Relaxed structures: Pnma MgB4(100) on R-3c GaBO3(10-14)

1 cell of MgB4(100) on 1 of GaBO3(10-14), with [010] along [1-210]; the film is strained by +4.4% and −4.3% in the plane and +0.5% along its normal. The learned potential PET-MAD placed the film on the substrate, for up to three pairs of terminations. DFT then relaxed up to 6 Å on each side of the interface, with the rest of the substrate held and the rest of the film rigid, and the same atoms of each slab alone.

The interface (78 B, 14 Ga, 16 Mg and 42 O atoms), relaxed in r2SCAN+rVV10:
150
Lattice="4.5717 0 0 0 7.0777 0 0 0 53.76" pbc="T T F"
O 3.081 0.803 6.558
O 1.488 4.344 6.558
O 0.962 1.718 7.224
B 2.212 5.242 7.25
O 3.609 5.258 7.223
B 2.36 1.702 7.25
Ga 0.082 3.519 7.462
Ga 4.489 7.059 7.463
O 3.015 2.639 8.094
O 1.558 6.179 8.094
O 3.868 0.252 9.267
O 0.704 3.792 9.266
O 1.369 1.162 9.977
B 4.568 1.159 10.028
Ga 2.308 2.919 9.977
B 0.002 4.697 10.026
O 3.201 4.701 9.976
Ga 2.261 6.457 9.976
O 3.88 2.055 10.804
O 0.689 5.594 10.803
O 1.597 3.223 11.846
O 2.975 6.762 11.846
O 0.908 0.574 12.641
B 2.286 0.574 12.641
Ga 0 2.343 12.641
B 2.286 4.113 12.641
O 3.664 4.113 12.641
Ga 0 5.882 12.641
O 2.975 1.464 13.436
O 1.597 5.003 13.436
O 0.689 2.637 14.484
O 3.883 6.176 14.484
Ga 2.286 1.757 15.278
B 0 3.527 15.278
O 3.194 3.527 15.278
Ga 2.286 5.296 15.278
B 0 7.066 15.278
O 1.378 7.066 15.278
O 3.883 0.878 16.073
O 0.689 4.417 16.073
O 1.597 2.051 17.121
O 2.975 5.59 17.121
Ga 0 1.172 17.916
B 2.286 2.941 17.916
O 3.664 2.941 17.916
Ga 0 4.71 17.916
O 0.908 6.48 17.916
B 2.286 6.48 17.916
O 2.975 0.292 18.71
O 1.597 3.831 18.71
O 3.877 4.963 19.744
O 0.687 1.505 19.771
Ga 2.271 0.618 20.503
B 0.005 5.862 20.495
O 1.376 5.881 20.549
B 0.013 2.4 20.595
O 3.204 2.373 20.58
Ga 2.277 4.107 20.612
O 3.869 6.784 21.233
O 0.692 3.269 21.411
O 1.623 0.861 22.345
O 2.99 4.42 22.503
Ga 4.559 0.035 22.945
B 2.285 1.715 23.223
O 3.665 1.756 23.233
B 2.356 5.398 23.242
O 0.978 5.439 23.293
Ga 0.017 3.566 23.452
O 3.099 6.346 23.912
O 1.532 2.456 24.069
Mg 3.499 6.234 25.832
B 4.448 4.142 25.888
Mg 1.397 2.234 26.084
B 3.691 2.747 26.194
B 2.813 4.13 26.159
B 1.348 4.774 26.51
B 3.679 1.179 26.705
B 0.519 0.483 27.451
B 2.249 0.487 27.466
B 1.38 5.979 27.781
Mg 4.091 4.328 28.389
B 3.663 1.034 28.47
B 2.795 6.534 28.813
B 4.565 6.583 28.832
B 3.671 2.408 29.446
B 1.393 5.909 29.626
B 0.517 3.018 30.224
B 2.279 3.04 30.212
Mg 1.405 0.927 30.616
B 1.385 4.538 30.659
Mg 3.672 6.068 31.128
B 3.676 2.418 31.205
B 2.789 3.921 31.69
B 4.561 3.923 31.689
B 3.675 1.022 32.174
B 1.388 4.559 32.483
B 0.504 0.387 32.97
B 2.273 0.391 32.971
Mg 1.389 2.532 33.536
B 1.389 5.959 33.452
Mg 3.672 4.453 33.871
B 3.674 1.028 33.952
B 2.789 6.6 34.435
B 4.557 6.598 34.436
B 3.674 2.425 34.923
B 1.388 5.964 35.231
B 0.503 3.059 35.718
B 2.272 3.055 35.719
B 1.389 4.564 36.199
Mg 1.381 0.912 36.281
Mg 3.672 6.068 36.624
B 3.676 2.418 36.701
B 2.789 3.921 37.187
B 4.561 3.923 37.186
B 3.675 1.022 37.67
B 1.388 4.559 37.98
B 0.504 0.387 38.466
B 2.273 0.391 38.468
B 1.389 5.959 38.949
Mg 1.389 2.532 39.033
B 3.674 1.028 39.449
Mg 3.672 4.453 39.368
B 2.789 6.6 39.931
B 4.557 6.598 39.933
B 3.674 2.425 40.419
B 1.388 5.964 40.727
B 0.503 3.059 41.214
B 2.272 3.055 41.215
B 1.389 4.564 41.696
Mg 1.381 0.912 41.777
Mg 3.672 6.068 42.121
B 3.676 2.418 42.198
B 2.797 3.925 42.726
B 4.554 3.926 42.724
B 3.675 1.071 43.255
B 1.388 4.576 43.443
B 0.505 0.417 44.033
B 2.276 0.416 44.033
B 1.39 5.964 44.371
Mg 1.401 2.597 44.512
B 3.675 0.964 45.105
B 2.8 6.509 45.405
B 4.553 6.51 45.406
Mg 3.68 4.431 45.79
B 1.391 5.815 46.168
B 3.675 2.16 46.354
B 0.564 2.873 46.783
B 2.218 2.877 46.782
B 1.386 4.27 46.754
Mg 1.397 0.792 46.947

The slab of R-3c GaBO3(10-14) alone (14 B, 14 Ga and 42 O atoms), relaxed in r2SCAN+rVV10:
70
Lattice="4.5717 0 0 0 7.0777 0 0 0 30.72" pbc="T T F"
O 3.081 0.803 6.639
O 1.488 4.344 6.639
O 0.962 1.718 7.306
B 2.36 1.702 7.332
B 2.212 5.242 7.331
O 3.609 5.258 7.304
Ga 0.082 3.519 7.543
Ga 4.489 7.059 7.545
O 3.015 2.639 8.175
O 1.558 6.179 8.175
O 3.868 0.252 9.349
O 0.704 3.792 9.347
O 1.369 1.162 10.059
B 4.568 1.159 10.11
Ga 2.308 2.919 10.059
B 0.002 4.697 10.108
O 3.201 4.701 10.058
Ga 2.261 6.457 10.058
O 3.88 2.055 10.886
O 0.689 5.594 10.884
O 1.597 3.223 11.928
O 2.975 6.762 11.928
O 0.908 0.574 12.723
B 2.286 0.574 12.723
Ga 0 2.343 12.723
B 2.286 4.113 12.723
O 3.664 4.113 12.723
Ga 0 5.882 12.723
O 2.975 1.464 13.518
O 1.597 5.003 13.518
O 0.689 2.637 14.565
O 3.883 6.176 14.565
Ga 2.286 1.757 15.36
B 0 3.527 15.36
O 3.194 3.527 15.36
Ga 2.286 5.296 15.36
B 0 7.066 15.36
O 1.378 7.066 15.36
O 3.883 0.878 16.155
O 0.689 4.417 16.155
O 1.597 2.051 17.203
O 2.975 5.59 17.203
Ga 0 1.172 17.997
B 2.286 2.941 17.997
O 3.664 2.941 17.997
Ga 0 4.71 17.997
O 0.908 6.48 17.997
B 2.286 6.48 17.997
O 2.975 0.292 18.792
O 1.597 3.831 18.792
O 0.69 1.459 19.831
O 3.882 4.997 19.831
B 0.001 2.358 20.605
B 4.57 5.896 20.606
Ga 2.261 0.599 20.66
O 3.199 2.355 20.654
Ga 2.31 4.138 20.66
O 1.372 5.893 20.653
O 0.701 3.266 21.364
O 3.87 6.805 21.364
O 1.557 0.879 22.535
O 3.014 4.417 22.536
Ga 0.081 3.53 23.168
Ga 4.49 7.069 23.168
B 2.213 1.815 23.38
O 3.613 1.797 23.398
O 0.958 5.336 23.399
B 2.359 5.354 23.38
O 1.498 2.722 24.064
O 3.074 6.261 24.064

The strained slab of Pnma MgB4(100) alone (64 B and 16 Mg atoms), relaxed in r2SCAN+rVV10:
80
Lattice="4.5717 0 0 0 7.0777 0 0 0 34.56" pbc="T T F"
B 2.846 4.396 6.823
B 4.492 4.396 6.812
Mg 3.667 6.473 6.776
B 3.67 3 6.852
Mg 1.385 2.607 7.162
B 1.381 5.065 7.287
B 3.671 1.463 7.496
B 0.517 0.76 8.285
B 2.252 0.759 8.286
B 1.385 6.26 8.563
Mg 3.747 4.564 9.187
B 3.669 1.288 9.286
B 2.786 6.808 9.622
B 4.558 6.817 9.626
B 3.669 2.65 10.264
B 1.386 6.158 10.42
B 0.506 3.29 11.011
B 2.268 3.294 11.008
Mg 1.387 1.186 11.421
B 1.384 4.795 11.468
Mg 3.668 6.321 11.93
B 3.672 2.672 12.007
B 2.785 4.174 12.493
B 4.557 4.177 12.492
B 3.671 1.275 12.976
B 1.384 4.812 13.286
B 0.5 0.641 13.772
B 2.269 0.644 13.773
Mg 1.385 2.785 14.339
B 1.385 6.212 14.254
Mg 3.668 4.707 14.673
B 3.67 1.281 14.755
B 2.785 6.853 15.237
B 4.553 6.851 15.238
B 3.67 2.678 15.725
B 1.384 6.217 16.033
B 0.499 3.313 16.52
B 2.268 3.308 16.521
B 1.385 4.818 17.002
Mg 1.377 1.166 17.083
Mg 3.668 6.321 17.427
B 3.672 2.672 17.504
B 2.785 4.174 17.989
B 4.557 4.177 17.988
B 3.671 1.275 18.473
B 1.384 4.812 18.782
B 0.5 0.641 19.269
B 2.269 0.644 19.27
Mg 1.385 2.785 19.835
B 1.385 6.212 19.751
Mg 3.668 4.707 20.17
B 3.67 1.281 20.252
B 2.785 6.853 20.734
B 4.553 6.851 20.735
B 3.67 2.678 21.222
B 1.384 6.217 21.53
B 0.499 3.313 22.017
B 2.268 3.308 22.018
B 1.385 4.818 22.498
Mg 1.377 1.166 22.58
Mg 3.668 6.321 22.923
B 3.672 2.672 23
B 2.793 4.179 23.528
B 4.55 4.179 23.526
B 3.671 1.324 24.057
B 1.384 4.83 24.245
B 0.501 0.671 24.835
B 2.272 0.67 24.835
B 1.386 6.218 25.173
Mg 1.397 2.85 25.314
B 3.671 1.217 25.907
B 2.796 6.762 26.208
B 4.549 6.763 26.209
Mg 3.676 4.685 26.593
B 1.387 6.068 26.97
B 3.671 2.414 27.157
B 0.56 3.127 27.586
B 2.214 3.131 27.584
B 1.382 4.523 27.556
Mg 1.393 1.045 27.75
